Relaxed surfaces of SmPt4In (F-43m)

Miller indices refer to the conventional cell with roughly a = 7.6 Å. A slab's termination, or an adsorbate's site, needn't be the most stable one. Unless it was free, the lattice is the bulk crystal's, which may come from another functional.

A (100) slab (4 In, 16 Pt and 4 Sm atoms), relaxed in RPBE with the first 10 atoms held:
24
Lattice="7.7361 0 0 0 7.7361 0 0 0 23.1961" pbc="T T F"
Pt 6.773 0.963 10.635
Pt 4.831 2.905 10.635
Pt 2.905 4.831 10.635
Pt 0.963 6.773 10.635
Sm 3.868 0 11.598
Sm 0 3.868 11.598
Pt 0.963 0.963 12.561
Pt 2.905 2.905 12.561
Pt 4.831 4.831 12.561
Pt 6.773 6.773 12.561
Sm 0 0 8.121
Pt 4.868 0.814 8.778
Pt 6.922 2.868 8.778
Pt 0.814 4.868 8.778
Pt 2.868 6.922 8.778
In 2.386 2.386 9.015
In 5.35 5.35 9.015
In 6.254 1.482 14.181
In 1.482 6.254 14.181
Pt 3.054 1 14.418
Pt 1 3.054 14.418
Pt 6.736 4.682 14.418
Pt 4.682 6.736 14.418
Sm 3.868 3.868 15.075

A (100) slab with C added as an adsorbate (1 C, 4 In, 16 Pt and 4 Sm atoms), relaxed in RPBE with the first 13 atoms held:
25
Lattice="7.7361 0 0 0 7.7361 0 0 0 23.1961" pbc="T T F"
Sm 0 0 6.871
Pt 4.868 0.814 7.528
Pt 6.922 2.868 7.528
Pt 0.814 4.868 7.528
Pt 2.868 6.922 7.528
In 2.386 2.386 7.765
In 5.35 5.35 7.765
Pt 6.773 0.963 9.385
Pt 4.831 2.905 9.385
Pt 2.905 4.831 9.385
Pt 0.963 6.773 9.385
Sm 3.868 0 10.348
Sm 0 3.868 10.348
Pt 2.834 2.932 11.194
Pt 0.954 0.906 11.341
Pt 4.883 4.762 11.263
Pt 6.737 6.775 11.309
In 6.162 1.511 12.895
In 1.708 6.628 13.068
Pt 4.672 6.696 13.146
Pt 3.254 1.17 13.16
Pt 0.964 2.825 13.23
Pt 6.828 4.877 13.223
Sm 3.666 4.037 13.808
C 0.916 4.639 13.918

A (100) slab with C added as an adsorbate (1 C, 4 In, 16 Pt and 4 Sm atoms), relaxed in RPBE with the first 13 atoms held:
25
Lattice="7.7361 0 0 0 7.7361 0 0 0 23.1961" pbc="T T F"
Sm 0 0 6.871
Pt 4.868 0.814 7.528
Pt 6.922 2.868 7.528
Pt 0.814 4.868 7.528
Pt 2.868 6.922 7.528
In 2.386 2.386 7.765
In 5.35 5.35 7.765
Pt 6.773 0.963 9.385
Pt 4.831 2.905 9.385
Pt 2.905 4.831 9.385
Pt 0.963 6.773 9.385
Sm 3.868 0 10.348
Sm 0 3.868 10.348
Pt 2.813 2.968 11.242
Pt 4.922 4.765 11.245
Pt 0.999 0.933 11.301
Pt 6.732 6.803 11.297
Pt 3.282 1.142 13.14
In 6.205 1.142 13.127
In 1.535 6.572 13.117
Pt 4.438 6.588 13.14
Pt 0.958 2.565 13.416
Pt 6.775 5.195 13.424
Sm 3.869 3.864 13.797
C 0.002 3.881 14.269

A (100) slab with CH3 added as an adsorbate (1 C, 3 H, 4 In, 16 Pt and 4 Sm atoms), relaxed in RPBE with the first 13 atoms held:
28
Lattice="7.7361 0 0 0 7.7361 0 0 0 23.1961" pbc="T T F"
Sm 0 0 6.871
Pt 4.868 0.814 7.528
Pt 6.922 2.868 7.528
Pt 0.814 4.868 7.528
Pt 2.868 6.922 7.528
In 2.386 2.386 7.765
In 5.35 5.35 7.765
Pt 6.773 0.963 9.385
Pt 4.831 2.905 9.385
Pt 2.905 4.831 9.385
Pt 0.963 6.773 9.385
Sm 3.868 0 10.348
Sm 0 3.868 10.348
Pt 2.856 2.891 11.153
Pt 4.873 4.811 11.201
Pt 0.916 0.972 11.388
Pt 6.811 6.686 11.364
In 6.184 1.469 12.744
In 1.496 6.194 12.846
Pt 3.044 1.097 13.118
Pt 0.994 3.252 13.078
Pt 4.542 6.731 13.08
Pt 6.571 4.789 13.39
Sm 3.855 3.88 13.77
C 6.277 4.196 15.427
H 5.529 3.395 15.653
H 7.2 3.796 15.868
H 5.984 5.097 15.993

A (100) slab (4 In, 16 Pt and 4 Sm atoms), relaxed in RPBE with the first 13 atoms held:
24
Lattice="7.7361 0 0 0 7.7361 0 0 0 23.1961" pbc="T T F"
Sm 0 0 6.871
Pt 4.868 0.814 7.528
Pt 6.922 2.868 7.528
Pt 0.814 4.868 7.528
Pt 2.868 6.922 7.528
In 2.386 2.386 7.765
In 5.35 5.35 7.765
Pt 6.773 0.963 9.385
Pt 4.831 2.905 9.385
Pt 2.905 4.831 9.385
Pt 0.963 6.773 9.385
Sm 3.868 0 10.348
Sm 0 3.868 10.348
Pt 2.882 2.881 11.152
Pt 4.853 4.854 11.153
Pt 0.958 0.958 11.392
Pt 6.778 6.778 11.392
In 6.218 1.518 12.884
In 1.52 6.216 12.882
Pt 3.136 1.072 13.122
Pt 1.072 3.136 13.122
Pt 6.664 4.6 13.123
Pt 4.6 6.665 13.122
Sm 3.868 3.866 13.759
